Relaxed structures from a DFT study of interstitial O near the interface of SiO2 on Si(110)

They can include metastable forms and reference structures, such as a clean host or a free molecule. Learned potentials proposed many of the starting structures, and made any amorphous part.

A periodic cell (H6O74Si152, charge -2), relaxed in r2SCAN:
232
Lattice="10.8886 0 0 0 11.5491 0 -0.1241 0.8352 31.0585" pbc="T T T"
Si 1.536 4.129 0.534
Si 1.526 0.355 0.623
Si 7.953 2.193 0.631
Si 7.985 6.116 0.648
Si 2.881 6.078 0.693
Si 1.458 7.936 0.678
Si 2.749 9.905 0.714
Si 6.649 0.247 0.844
Si 2.931 2.24 0.772
Si 8.092 9.964 0.818
Si 6.698 4.168 0.854
Si 6.713 8.071 0.869
Si 9.523 2.238 2.437
Si 0.05 4.152 2.435
Si 0.036 0.337 2.497
Si 9.543 6.079 2.456
Si 0.016 7.998 2.554
Si 9.563 9.949 2.63
Si 4.089 6.076 2.708
Si 4.016 9.923 2.701
Si 5.369 0.288 2.77
Si 4.074 2.247 2.793
Si 5.424 4.156 2.787
Si 5.404 8.029 2.782
Si 1.311 0.316 4.513
Si 8.2 2.224 4.453
Si 1.302 4.161 4.479
Si 8.206 6.075 4.459
Si 1.314 7.997 4.538
Si 6.831 0.304 4.589
Si 2.652 2.239 4.619
Si 6.854 4.153 4.605
Si 2.67 6.075 4.564
Si 6.844 8.002 4.61
Si 2.653 9.93 4.584
Si 8.195 9.931 4.561
Si 9.507 2.216 6.426
Si 10.855 4.144 6.429
Si 9.504 6.073 6.432
Si -0.025 0.294 6.457
Si 5.426 0.293 6.482
Si 4.065 2.225 6.499
Si 5.438 4.14 6.49
Si 4.063 6.063 6.471
Si 5.428 7.986 6.496
Si 10.861 7.99 6.472
Si 4.061 9.916 6.481
Si 9.512 9.921 6.497
Si 1.345 0.284 8.383
Si 6.768 0.286 8.407
Si 2.701 2.208 8.405
Si 8.134 2.206 8.35
Si 1.333 4.13 8.365
Si 6.773 4.131 8.415
Si 2.702 6.05 8.393
Si 8.126 6.057 8.356
Si 1.344 7.98 8.393
Si 6.766 7.983 8.428
Si 2.705 9.902 8.405
Si 8.127 9.906 8.397
Si 4.043 2.198 10.333
Si 9.488 2.194 10.28
Si 5.406 4.117 10.331
Si 10.845 4.121 10.279
Si 4.047 6.045 10.329
Si 9.492 6.049 10.275
Si 10.845 7.97 10.308
Si 4.045 9.893 10.346
Si 9.497 9.901 10.309
Si -0.035 11.82 10.294
Si 5.399 11.817 10.322
Si 5.406 7.967 10.354
Si 2.651 2.188 12.231
Si 8.135 2.168 12.216
Si 1.297 4.118 12.223
Si 6.776 4.108 12.244
Si 2.665 6.043 12.231
Si 8.137 6.032 12.199
Si 8.144 9.89 12.229
Si 1.305 11.804 12.242
Si 6.762 11.801 12.235
Si 1.289 7.956 12.253
Si 6.789 7.968 12.267
Si 2.66 9.866 12.261
Si 4.047 2.184 14.116
Si 5.374 4.117 14.137
Si 10.818 4.082 14.143
Si 9.479 6.028 14.129
Si 4.049 6.064 14.133
Si 5.339 11.78 14.116
Si 9.47 2.16 14.15
Si 5.425 7.958 14.191
Si 10.827 7.954 14.19
Si 4.027 9.838 14.183
Si 9.473 9.879 14.173
Si -0.04 11.792 14.183
Si 8.068 2.163 16.02
Si 1.389 4.055 15.983
Si 6.727 4.086 16.043
Si 2.645 6.024 16.024
Si 8.068 6.018 15.998
Si 1.426 11.755 16.045
Si 6.68 11.821 16.016
Si 2.761 2.143 16.064
Si 2.707 9.799 16.145
Si 8.06 9.931 16.059
Si 1.255 7.936 16.162
Si 6.725 7.969 16.184
Si 9.473 6.051 17.849
Si 0.138 4.309 17.877
Si 3.974 5.983 17.949
Si 4.101 2.161 18.02
Si 5.399 4.125 17.997
Si 10.639 8.07 18.012
Si 9.393 10.131 17.962
Si 0.2 11.745 18.006
Si 5.407 11.752 18
Si 5.301 7.895 18.135
Si 8.868 1.696 18.222
O 10.563 1.753 18.196
Si 4.004 9.897 18.155
O 8.639 3.135 19.012
H 3.18 2.169 19.199
O 8.504 5.781 19.176
O 0.992 4.301 19.299
O 3.059 5.961 19.33
O 6.303 4.275 19.39
O 8.513 10.029 19.372
O 1.017 11.414 19.38
O 6.279 11.612 19.402
O 6.08 7.649 19.597
O 3.231 10.095 19.628
Si 7.888 4.372 19.686
Si 1.874 5.319 20.205
Si 7.415 10.832 20.237
Si 0.257 7.913 20.296
Si 1.871 10.523 20.406
O 0.956 6.515 20.782
O 1.112 9.178 20.888
H 9.835 7.97 20.972
Si 6.133 8.171 21.113
O 6.704 9.678 21.146
O 8.212 4.258 21.25
O 8.061 11.894 21.29
O 2.492 4.513 21.46
O 4.655 8.203 21.803
O 2.013 11.404 21.761
O 7.004 7.19 22.101
O 3.104 2.1 22.369
O 4.957 3.988 22.363
Si 3.36 3.693 22.513
Si 8.726 4.624 22.709
Si 7.694 0.829 22.781
O 6.616 2.023 22.798
Si 2.104 0.964 22.931
O 9.221 6.169 22.853
O 9.957 3.689 23.158
Si 8.12 7.283 23.285
O 0.708 1.659 23.395
Si 6.096 3.428 23.386
Si 4.481 8.335 23.401
O 8.444 8.878 23.448
O 9.036 1.25 23.559
O 7.39 4.375 23.62
O 7.009 11.17 23.58
O 3.255 9.304 23.769
Si 10.212 2.285 23.926
H 0.443 9.567 23.926
O 2.941 4.056 24.049
O 4.137 6.868 24.016
O 5.85 8.912 24.061
Si 7.25 9.718 24.199
O 2.686 11.783 24.263
O 0.837 9.902 24.735
O 5.353 3.286 24.831
O 7.818 6.873 24.847
Si 2.417 10.262 24.768
Si 3.902 3.807 25.339
O 10.133 2.568 25.532
Si 3.61 6.704 25.542
O 2.01 6.962 25.621
O 7.633 9.942 25.756
O 10.284 7.173 25.917
O 9.069 4.903 26.115
O 4.002 5.237 26.103
Si 8.81 6.501 26.077
H 6.698 0.719 26.28
O 3.271 2.683 26.296
O 2.889 10.06 26.306
O 4.36 7.852 26.386
Si 9.48 3.461 26.72
Si 0.809 7.074 26.696
Si 6.801 10.898 26.781
O 5.341 10.27 26.96
Si 4.087 9.29 27.077
O 8.153 2.815 27.403
O 8.136 7.064 27.43
O 1.384 1.327 27.578
Si 2.663 2.298 27.73
O 0.888 5.794 27.663
O 1.039 8.332 27.671
O 10.505 3.608 27.969
O 7.504 10.888 28.236
O 9.884 12.046 28.353
O 2.196 3.659 28.48
O 9.711 9.444 28.505
O 3.755 1.506 28.627
Si 0.813 4.495 28.594
O 3.873 8.927 28.64
O 7.391 4.973 28.696
O 5.946 2.857 28.84
Si 7.47 3.374 28.768
Si 7.424 6.572 28.789
Si 0.56 12.144 28.759
O 5.913 7.161 28.865
Si 0.388 9.199 28.851
O 1.137 10.637 28.916
Si 8.955 10.824 28.895
Si 4.775 8.02 29.646
Si 4.822 2.084 29.698
O 8.32 2.938 30.086
O 0.577 4.889 30.144
O 8.306 7.008 30.087
O 0.696 1.359 30.179
O 0.511 8.527 30.31
O 3.775 7.024 30.438
O 8.873 10.911 30.497
O 5.547 0.923 30.552
O 5.542 9.024 30.646
H 3.558 10.743 30.623
O 4.023 3.074 30.695
H 5.621 5.067 30.774

A periodic cell (H6O74Si152), relaxed in r2SCAN:
232
Lattice="10.8886 0 0 0 11.5491 0 -0.1241 0.8352 31.0585" pbc="T T T"
Si 1.523 4.101 0.525
Si 1.504 0.324 0.609
Si 7.929 2.163 0.614
Si 7.96 6.087 0.638
Si 2.864 6.051 0.679
Si 1.436 7.904 0.67
Si 2.724 9.875 0.702
Si 6.629 0.215 0.826
Si 2.912 2.207 0.758
Si 6.673 4.137 0.841
Si 8.071 9.932 0.805
Si 6.689 8.041 0.857
Si 9.5 2.207 2.426
Si 0.028 4.122 2.426
Si 9.519 6.047 2.448
Si 0.013 0.307 2.489
Si -0.007 7.966 2.549
Si 9.541 9.918 2.619
Si 4.068 6.048 2.696
Si 3.991 9.893 2.691
Si 5.346 0.258 2.757
Si 4.051 2.215 2.784
Si 5.4 4.127 2.777
Si 5.38 8.002 2.773
Si 8.181 2.205 4.444
Si 1.29 0.292 4.505
Si 1.283 4.136 4.469
Si 8.185 6.051 4.455
Si 1.294 7.974 4.529
Si 6.813 0.281 4.573
Si 2.634 2.216 4.614
Si 6.831 4.13 4.595
Si 2.65 6.053 4.554
Si 6.824 7.981 4.597
Si 2.633 9.908 4.578
Si 8.178 9.91 4.554
Si 9.492 2.207 6.415
Si 10.843 4.137 6.421
Si 9.49 6.062 6.427
Si 5.417 0.288 6.476
Si 10.85 0.287 6.454
Si 4.05 2.215 6.493
Si 5.426 4.134 6.488
Si 4.051 6.054 6.457
Si 5.419 7.982 6.489
Si 10.849 7.98 6.47
Si 4.048 9.91 6.471
Si 9.5 9.909 6.49
Si 8.126 2.212 8.349
Si 1.335 0.287 8.38
Si 6.763 0.287 8.402
Si 2.693 2.215 8.409
Si 1.328 4.137 8.352
Si 6.767 4.137 8.412
Si 2.696 6.06 8.382
Si 8.123 6.065 8.359
Si 1.336 7.985 8.39
Si 6.761 7.987 8.42
Si 2.698 9.911 8.408
Si 8.123 9.912 8.399
Si -0.032 0.287 10.307
Si 5.403 0.288 10.325
Si 4.044 2.214 10.336
Si 9.49 2.211 10.273
Si -0.04 4.14 10.275
Si 5.407 4.139 10.335
Si 4.048 6.065 10.312
Si 9.492 6.068 10.279
Si -0.031 7.991 10.317
Si 5.408 7.991 10.35
Si 4.043 9.912 10.349
Si 9.494 9.913 10.312
Si 2.671 2.212 12.249
Si 8.129 2.21 12.199
Si 1.319 4.144 12.204
Si 2.675 6.072 12.219
Si 8.136 6.071 12.208
Si 8.141 9.917 12.24
Si 6.769 11.831 12.238
Si 6.775 4.144 12.251
Si 1.317 7.996 12.26
Si 6.774 7.998 12.275
Si 2.684 9.916 12.286
Si 1.313 11.834 12.251
Si 9.499 2.213 14.106
Si -0.042 4.137 14.123
Si 4.05 6.089 14.124
Si 9.494 6.075 14.125
Si 4.054 2.208 14.153
Si 5.385 4.148 14.161
Si -0.038 8.001 14.198
Si 5.401 8.002 14.204
Si 4.03 9.914 14.239
Si 9.485 9.911 14.175
Si -0.031 11.836 14.191
Si 5.402 11.836 14.159
Si 8.136 2.24 15.998
Si 1.406 4.13 15.979
Si 2.663 6.096 16.007
Si 8.078 6.06 15.995
Si 2.765 2.208 16.109
Si 6.729 4.138 16.084
Si 8.071 9.899 16.061
Si 1.351 11.868 16.116
Si 6.777 11.858 16.061
Si 1.286 8.006 16.163
Si 6.701 7.98 16.177
Si 2.691 9.917 16.216
Si 9.479 6.008 17.845
Si 0.111 4.239 17.88
Si 9.404 2.556 17.951
Si 5.371 4.203 18.047
Si 3.938 6.043 17.952
Si 9.413 9.857 17.959
Si 5.482 11.827 18.017
Si 4.127 2.206 18.058
Si 5.302 7.928 18.146
Si 10.727 7.942 18.058
Si 0.087 11.551 18.078
Si 4.072 9.968 18.193
O 10.059 1.234 18.622
O 8.261 3.05 18.996
H 3.215 2.171 19.241
O 8.51 5.739 19.166
O 0.998 4.269 19.286
O 2.98 6.021 19.295
O 1.087 11.235 19.31
O 6.476 11.737 19.329
O 8.547 10.069 19.352
O 6.192 4.46 19.471
O 6.09 7.66 19.587
Si 7.785 4.404 19.732
O 3.386 10.182 19.695
Si 1.87 5.284 20.206
Si 7.458 10.848 20.251
Si 0.337 7.876 20.363
Si 1.965 10.483 20.429
O 0.921 6.43 20.837
O 1.315 9.07 20.864
H 9.912 8.053 21.011
Si 6.121 8.186 21.111
O 6.661 9.71 21.086
O 8.227 4.244 21.253
O 8.12 11.871 21.312
O 2.555 4.469 21.406
O 1.992 11.411 21.742
O 4.647 8.204 21.796
O 7.015 7.211 22.075
O 3.126 2.067 22.355
O 4.984 3.956 22.356
Si 3.389 3.657 22.499
Si 8.729 4.617 22.724
Si 7.727 0.814 22.801
O 6.655 2.014 22.794
O 9.213 6.168 22.84
Si 2.106 0.953 22.933
O 9.957 3.68 23.163
Si 8.115 7.282 23.283
O 0.728 1.679 23.389
Si 6.11 3.405 23.395
Si 4.462 8.326 23.4
O 8.433 8.875 23.45
O 9.059 1.233 23.588
O 7.39 4.373 23.626
O 7.011 11.159 23.574
O 3.224 9.276 23.768
Si 10.229 2.279 23.937
O 2.95 4.035 24.023
O 4.127 6.852 24.004
O 5.837 8.908 24.046
Si 7.238 9.71 24.206
O 2.69 11.769 24.258
H 0.374 9.196 24.618
O 0.793 10.058 24.604
O 5.351 3.262 24.831
O 7.82 6.864 24.843
Si 2.39 10.254 24.757
Si 3.894 3.784 25.327
O 10.152 2.567 25.54
Si 3.606 6.688 25.533
O 2.003 6.963 25.622
O 7.61 9.928 25.764
O 10.289 7.177 25.911
O 9.085 4.898 26.117
O 3.985 5.216 26.088
Si 8.811 6.492 26.074
H 6.681 0.709 26.29
O 3.249 2.667 26.283
O 2.861 10.009 26.293
O 4.367 7.828 26.376
Si 9.477 3.448 26.721
Si 0.809 7.038 26.709
Si 6.775 10.887 26.787
O 5.312 10.264 26.957
Si 4.072 9.265 27.065
O 8.139 2.805 27.387
O 8.139 7.048 27.43
O 1.369 1.297 27.572
Si 2.648 2.269 27.716
O 0.883 5.75 27.654
O 1.024 8.298 27.683
O 10.484 3.579 27.986
O 7.477 10.864 28.244
O 9.862 12.021 28.349
O 2.183 3.621 28.487
O 9.69 9.418 28.496
O 3.744 1.476 28.611
Si 0.803 4.457 28.595
O 3.854 8.895 28.629
O 7.378 4.952 28.698
Si 0.54 12.118 28.749
O 5.934 2.833 28.838
Si 7.457 3.353 28.754
Si 7.416 6.551 28.781
O 5.906 7.14 28.863
Si 0.364 9.174 28.852
O 1.115 10.61 28.923
Si 8.934 10.798 28.887
Si 4.758 7.992 29.632
Si 4.808 2.053 29.682
O 8.304 2.912 30.079
O 0.565 4.868 30.142
O 8.293 6.982 30.088
O 0.672 1.333 30.173
O 0.478 8.5 30.314
O 3.761 6.994 30.431
O 5.528 0.888 30.541
O 8.861 10.876 30.495
O 5.513 8.997 30.645
H 3.543 10.709 30.619
O 4.009 3.032 30.694
H 5.589 5.036 30.77

A periodic cell (H6O74Si152, charge +2), relaxed in r2SCAN:
232
Lattice="10.8886 0 0 0 11.5491 0 -0.1241 0.8352 31.0585" pbc="T T T"
Si 1.523 4.1 0.501
Si 1.506 0.327 0.581
Si 7.937 2.16 0.591
Si 7.966 6.087 0.618
Si 1.438 7.906 0.647
Si 2.924 2.204 0.735
Si 2.874 6.046 0.657
Si 2.732 9.872 0.678
Si 6.627 0.217 0.808
Si 6.675 4.14 0.823
Si 6.688 8.048 0.839
Si 8.081 9.934 0.782
Si 9.502 2.211 2.408
Si 0.037 4.117 2.408
Si 9.52 6.052 2.434
Si 0.024 0.302 2.471
Si 0.003 7.962 2.534
Si 9.543 9.922 2.604
Si 5.351 0.252 2.745
Si 4.071 6.055 2.681
Si 3.988 9.897 2.673
Si 4.051 2.22 2.769
Si 5.41 4.121 2.761
Si 5.39 7.999 2.763
Si 8.188 2.199 4.424
Si 1.284 4.141 4.45
Si 8.193 6.047 4.44
Si 1.292 0.297 4.488
Si 2.66 6.046 4.541
Si 1.294 7.979 4.517
Si 8.186 9.905 4.54
Si 6.812 0.286 4.562
Si 2.643 2.21 4.602
Si 6.832 4.138 4.586
Si 6.825 7.987 4.591
Si 2.642 9.9 4.569
Si 10.858 0.28 6.443
Si 9.492 2.215 6.4
Si 10.853 4.13 6.406
Si 9.491 6.068 6.417
Si 5.425 0.283 6.469
Si 4.05 2.221 6.486
Si 5.434 4.129 6.48
Si 4.051 6.062 6.452
Si 5.426 7.977 6.485
Si 10.857 7.974 6.462
Si 4.048 9.917 6.467
Si 9.5 9.916 6.481
Si 8.137 2.205 8.341
Si 1.325 4.146 8.345
Si 1.331 0.298 8.377
Si 6.763 0.295 8.398
Si 2.7 2.21 8.405
Si 6.768 4.144 8.408
Si 2.701 6.056 8.377
Si 8.134 6.058 8.352
Si 1.332 7.994 8.39
Si 6.761 7.995 8.42
Si 2.703 9.907 8.405
Si 8.133 9.906 8.397
Si -0.026 0.284 10.311
Si 5.411 0.284 10.327
Si 4.043 2.223 10.337
Si 9.489 2.22 10.273
Si -0.032 4.136 10.274
Si 5.415 4.136 10.334
Si 4.046 6.075 10.312
Si 9.491 6.078 10.281
Si -0.025 7.989 10.321
Si 9.491 9.923 10.318
Si 5.414 7.988 10.351
Si 4.039 9.923 10.354
Si 8.133 2.21 12.202
Si 1.319 4.154 12.206
Si 2.681 6.071 12.222
Si 8.138 6.071 12.207
Si 8.145 9.916 12.248
Si 6.765 11.843 12.246
Si 2.678 2.209 12.255
Si 6.772 4.154 12.256
Si 1.315 8.006 12.269
Si 6.771 8.01 12.283
Si 2.689 9.915 12.295
Si 1.311 11.844 12.259
Si 9.497 2.224 14.112
Si -0.038 4.139 14.125
Si 4.048 6.099 14.132
Si 9.489 6.085 14.13
Si 4.051 2.221 14.165
Si 5.388 4.15 14.169
Si -0.034 8.001 14.209
Si 5.405 8.003 14.213
Si 9.484 9.923 14.187
Si -0.028 11.839 14.203
Si 5.404 11.836 14.17
Si 4.028 9.923 14.253
Si 8.137 2.247 16.005
Si 1.4 4.142 15.985
Si 2.665 6.1 16.014
Si 8.077 6.061 15.997
Si 2.765 2.212 16.124
Si 6.721 4.147 16.097
Si 8.073 9.9 16.07
Si 1.35 11.875 16.127
Si 6.779 11.87 16.07
Si 1.283 8.017 16.18
Si 6.699 7.988 16.187
Si 2.694 9.923 16.228
Si 0.111 4.248 17.893
Si 9.475 6.022 17.854
Si 9.402 2.567 17.966
Si 3.933 6.055 17.966
Si 9.412 9.864 17.974
Si 5.488 11.835 18.029
Si 4.122 2.212 18.075
Si 5.366 4.209 18.068
Si 10.731 7.947 18.074
Si 0.088 11.556 18.096
Si 5.307 7.933 18.159
Si 4.076 9.976 18.205
O 10.061 1.244 18.626
O 8.242 3.063 18.984
H 3.203 2.161 19.25
O 8.498 5.75 19.159
O 1.003 4.279 19.287
O 2.965 6.042 19.294
O 1.099 11.233 19.308
O 6.491 11.749 19.324
O 8.543 10.069 19.356
O 6.188 4.475 19.481
O 6.098 7.67 19.586
Si 7.784 4.414 19.744
O 3.392 10.187 19.698
Si 1.87 5.292 20.221
Si 7.461 10.857 20.264
Si 0.337 7.884 20.391
Si 1.973 10.49 20.442
O 0.911 6.432 20.844
O 1.326 9.074 20.866
H 9.91 8.072 21.024
Si 6.122 8.193 21.118
O 6.652 9.721 21.082
O 8.255 4.25 21.248
O 8.131 11.879 21.312
O 2.57 4.475 21.402
O 2.001 11.423 21.741
O 4.645 8.204 21.79
O 7.024 7.219 22.068
O 3.142 2.074 22.347
O 4.997 3.967 22.352
Si 3.405 3.663 22.5
Si 8.746 4.629 22.727
Si 7.739 0.826 22.804
O 6.67 2.028 22.786
O 9.223 6.182 22.833
Si 2.121 0.966 22.936
O 9.974 3.693 23.163
Si 8.122 7.293 23.28
O 0.745 1.693 23.383
Si 6.123 3.415 23.393
Si 4.462 8.332 23.396
O 8.434 8.886 23.446
O 9.075 1.243 23.582
O 7.402 4.386 23.619
O 7.02 11.171 23.572
O 3.22 9.278 23.761
Si 10.245 2.288 23.931
O 2.962 4.041 24.022
O 4.137 6.856 24
O 5.838 8.919 24.032
Si 7.239 9.721 24.202
O 2.703 11.775 24.256
H 0.36 9.22 24.621
O 0.792 10.077 24.591
Si 2.389 10.26 24.749
O 5.365 3.269 24.828
O 7.825 6.872 24.838
Si 3.909 3.792 25.324
O 10.169 2.571 25.535
Si 3.618 6.691 25.529
O 2.015 6.963 25.617
O 7.601 9.933 25.764
O 10.298 7.182 25.902
O 9.092 4.904 26.11
O 3.999 5.221 26.09
Si 8.821 6.497 26.061
H 6.678 0.72 26.292
O 3.263 2.674 26.281
O 2.854 10.01 26.287
O 4.376 7.835 26.374
Si 9.486 3.453 26.706
Si 0.818 7.038 26.696
Si 6.767 10.895 26.782
O 5.304 10.277 26.967
Si 4.069 9.271 27.055
O 8.145 2.811 27.373
O 8.15 7.05 27.423
O 1.377 1.295 27.561
Si 2.653 2.27 27.704
O 0.891 5.754 27.651
O 1.028 8.298 27.677
O 10.485 3.579 27.982
O 7.472 10.869 28.243
O 9.865 12.022 28.331
O 2.185 3.614 28.492
O 9.688 9.417 28.497
O 3.742 1.475 28.61
Si 0.806 4.456 28.578
O 3.848 8.897 28.624
Si 7.466 3.357 28.736
O 7.384 4.956 28.713
Si 0.541 12.116 28.728
O 5.947 2.83 28.836
Si 7.424 6.556 28.764
Si 0.364 9.173 28.837
O 5.915 7.144 28.86
O 1.113 10.61 28.93
Si 8.934 10.802 28.867
Si 4.759 7.994 29.61
Si 4.815 2.05 29.664
O 8.314 2.914 30.068
O 0.564 4.863 30.134
O 8.298 6.995 30.079
O 0.668 1.332 30.161
O 0.48 8.493 30.305
O 3.769 6.99 30.421
O 5.526 0.882 30.535
O 8.868 10.894 30.483
O 5.503 8.993 30.645
H 3.559 10.718 30.604
O 4.03 3.033 30.692
H 5.582 5.03 30.76

A periodic cell (H6O74Si152, charge +2), relaxed in r2SCAN:
232
Lattice="10.8886 0 0 0 11.5491 0 -0.1241 0.8352 31.0585" pbc="T T T"
Si 1.521 4.101 0.504
Si 1.5 0.323 0.576
Si 7.93 2.162 0.597
Si 2.875 6.048 0.647
Si 7.962 6.085 0.604
Si 1.437 7.904 0.644
Si 2.916 2.201 0.739
Si 2.729 9.87 0.675
Si 6.628 0.214 0.814
Si 6.667 4.142 0.821
Si 6.685 8.047 0.83
Si 8.081 9.93 0.776
Si 9.499 2.21 2.409
Si 0.034 4.117 2.408
Si 9.514 6.049 2.425
Si 0.02 0.3 2.466
Si -0.001 7.958 2.529
Si 9.542 9.919 2.599
Si 5.348 0.248 2.746
Si 4.068 6.052 2.674
Si 3.986 9.893 2.669
Si 4.047 2.216 2.77
Si 5.405 4.118 2.76
Si 5.388 7.995 2.755
Si 8.184 2.196 4.425
Si 1.281 4.137 4.449
Si 8.19 6.043 4.434
Si 1.288 0.293 4.482
Si 2.657 6.042 4.538
Si 1.291 7.974 4.513
Si 8.183 9.901 4.534
Si 6.81 0.282 4.561
Si 2.638 2.206 4.603
Si 6.828 4.134 4.584
Si 6.822 7.982 4.584
Si 2.637 9.895 4.563
Si 10.854 0.274 6.436
Si 9.488 2.209 6.4
Si 10.849 4.125 6.405
Si 4.047 6.056 6.45
Si 9.487 6.061 6.412
Si 5.422 0.277 6.468
Si 4.048 2.215 6.484
Si 5.43 4.124 6.479
Si 5.422 7.971 6.478
Si 10.854 7.967 6.458
Si 4.044 9.91 6.459
Si 9.497 9.909 6.475
Si 8.133 2.198 8.343
Si 1.322 4.138 8.342
Si 8.129 6.05 8.347
Si 1.329 0.29 8.367
Si 6.761 0.286 8.395
Si 2.697 2.203 8.402
Si 6.764 4.136 8.406
Si 2.698 6.047 8.379
Si 1.328 7.985 8.387
Si 6.757 7.986 8.411
Si 2.699 9.899 8.396
Si 8.13 9.896 8.391
Si -0.028 0.277 10.297
Si 4.041 2.213 10.333
Si 9.484 2.212 10.276
Si -0.034 4.128 10.272
Si 5.411 4.125 10.334
Si 4.042 6.063 10.317
Si 9.481 6.064 10.278
Si -0.031 7.972 10.319
Si 5.411 7.977 10.343
Si 4.038 9.912 10.34
Si 9.493 9.915 10.309
Si 5.41 11.824 10.325
Si 2.673 2.198 12.249
Si 8.133 2.205 12.212
Si 1.314 4.142 12.206
Si 2.688 6.055 12.241
Si 8.128 6.056 12.208
Si 8.149 9.907 12.237
Si 1.313 11.831 12.237
Si 6.765 11.833 12.245
Si 6.76 4.139 12.26
Si 1.311 7.985 12.265
Si 6.774 8.006 12.268
Si 2.679 9.896 12.271
Si 9.499 2.208 14.127
Si -0.029 4.134 14.139
Si 4.082 6.103 14.144
Si 9.482 6.069 14.129
Si 4.029 2.193 14.169
Si 5.383 4.118 14.183
Si -0.035 7.976 14.209
Si 5.419 8.01 14.199
Si 4 9.905 14.229
Si 9.488 9.907 14.173
Si -0.037 11.823 14.168
Si 5.381 11.81 14.155
Si 1.511 4.182 15.917
Si 8.125 2.188 16.021
Si 8.065 6.042 15.998
Si 2.726 2.169 16.123
Si 6.736 4.11 16.099
Si 2.748 6.127 16.059
Si 8.086 9.905 16.058
Si 6.734 11.837 16.061
Si 1.263 11.852 16.129
Si 1.266 7.983 16.191
Si 6.72 8.006 16.17
Si 2.639 9.913 16.189
Si 9.479 5.906 17.832
Si 0.378 4.405 17.901
Si 9.378 2.011 18.012
Si 4.074 6.069 18.013
Si 9.38 9.826 18
Si 5.43 11.803 18.028
Si 4.087 2.194 18.061
Si 5.409 4.134 18.073
Si 10.679 7.888 18.077
Si 5.34 7.994 18.137
Si 10.77 11.652 18.053
O 10.72 2.908 18.174
Si 3.964 9.982 18.17
O 8.332 2.622 19.101
O 8.587 5.372 19.105
H 3.182 2.174 19.248
O 1.244 4.716 19.234
O 6.427 11.682 19.325
O 8.479 10.009 19.367
O 0.861 11.648 19.368
O 6.295 4.177 19.469
O 3.31 6.211 19.466
O 3.078 10.235 19.543
O 6.139 7.713 19.562
Si 7.887 4.052 19.739
Si 2.097 5.566 20.311
Si 7.411 10.818 20.276
Si 0.282 7.967 20.383
Si 1.744 10.71 20.358
O 0.931 9.387 20.786
O 1.188 6.738 20.941
H 9.832 7.892 20.988
Si 6.107 8.17 21.116
O 6.617 9.707 21.137
O 8.338 4.03 21.263
O 8.1 11.868 21.287
O 2.615 4.612 21.481
O 2.004 11.531 21.702
O 4.62 8.167 21.766
O 6.997 7.179 22.055
O 3.133 2.158 22.349
O 5.028 3.995 22.387
Si 3.43 3.734 22.543
Si 8.78 4.564 22.713
O 9.205 6.135 22.746
Si 7.744 0.817 22.791
O 6.638 1.987 22.806
Si 2.147 1.019 22.934
O 10.041 3.721 23.233
Si 8.119 7.24 23.244
O 0.774 1.7 23.447
Si 6.14 3.395 23.413
Si 4.451 8.316 23.376
O 8.436 8.833 23.417
O 9.094 1.276 23.516
O 7.44 4.339 23.61
O 7.083 11.147 23.583
O 3.211 9.265 23.739
Si 10.263 2.287 23.958
O 4.138 6.846 24
O 5.834 8.912 23.991
O 2.995 4.074 24.073
Si 7.252 9.678 24.181
O 2.771 11.785 24.21
H 0.367 9.289 24.573
O 0.81 10.14 24.556
Si 2.412 10.284 24.716
O 7.849 6.817 24.805
O 5.395 3.269 24.857
Si 3.947 3.805 25.365
Si 3.636 6.691 25.536
O 10.14 2.519 25.565
O 2.03 6.937 25.63
O 7.599 9.861 25.751
O 10.306 7.157 25.895
Si 8.83 6.469 26.049
O 9.1 4.877 26.119
O 4.05 5.239 26.123
H 6.759 12.236 26.244
O 3.29 2.686 26.312
O 2.859 10.025 26.259
O 4.387 7.858 26.355
Si 9.477 3.427 26.725
Si 0.823 7.021 26.696
Si 6.792 10.866 26.753
O 5.304 10.308 26.934
Si 4.075 9.294 27.033
O 8.131 2.799 27.388
O 8.142 7.032 27.399
O 1.378 1.295 27.555
Si 2.654 2.268 27.72
O 0.88 5.742 27.658
O 1.034 8.288 27.668
O 10.479 3.56 27.997
O 7.479 10.837 28.222
O 9.865 12.009 28.322
O 2.178 3.608 28.51
O 9.695 9.404 28.492
O 3.729 1.462 28.632
Si 0.796 4.446 28.589
O 3.859 8.919 28.603
Si 7.45 3.355 28.744
O 7.365 4.954 28.709
Si 7.416 6.554 28.748
Si 0.542 12.109 28.719
O 5.932 2.825 28.841
O 5.911 7.152 28.844
Si 0.373 9.165 28.828
O 1.118 10.604 28.916
Si 8.937 10.787 28.858
Si 4.756 8.006 29.594
Si 4.809 2.042 29.676
O 8.303 2.917 30.074
O 0.551 4.859 30.142
O 8.291 6.992 30.064
O 0.664 1.322 30.154
O 0.487 8.489 30.298
O 3.76 7.006 30.403
O 5.527 0.875 30.541
O 8.861 10.886 30.473
O 5.503 8.998 30.634
H 3.555 10.715 30.6
O 4.029 3.028 30.704
H 5.573 5.029 30.759
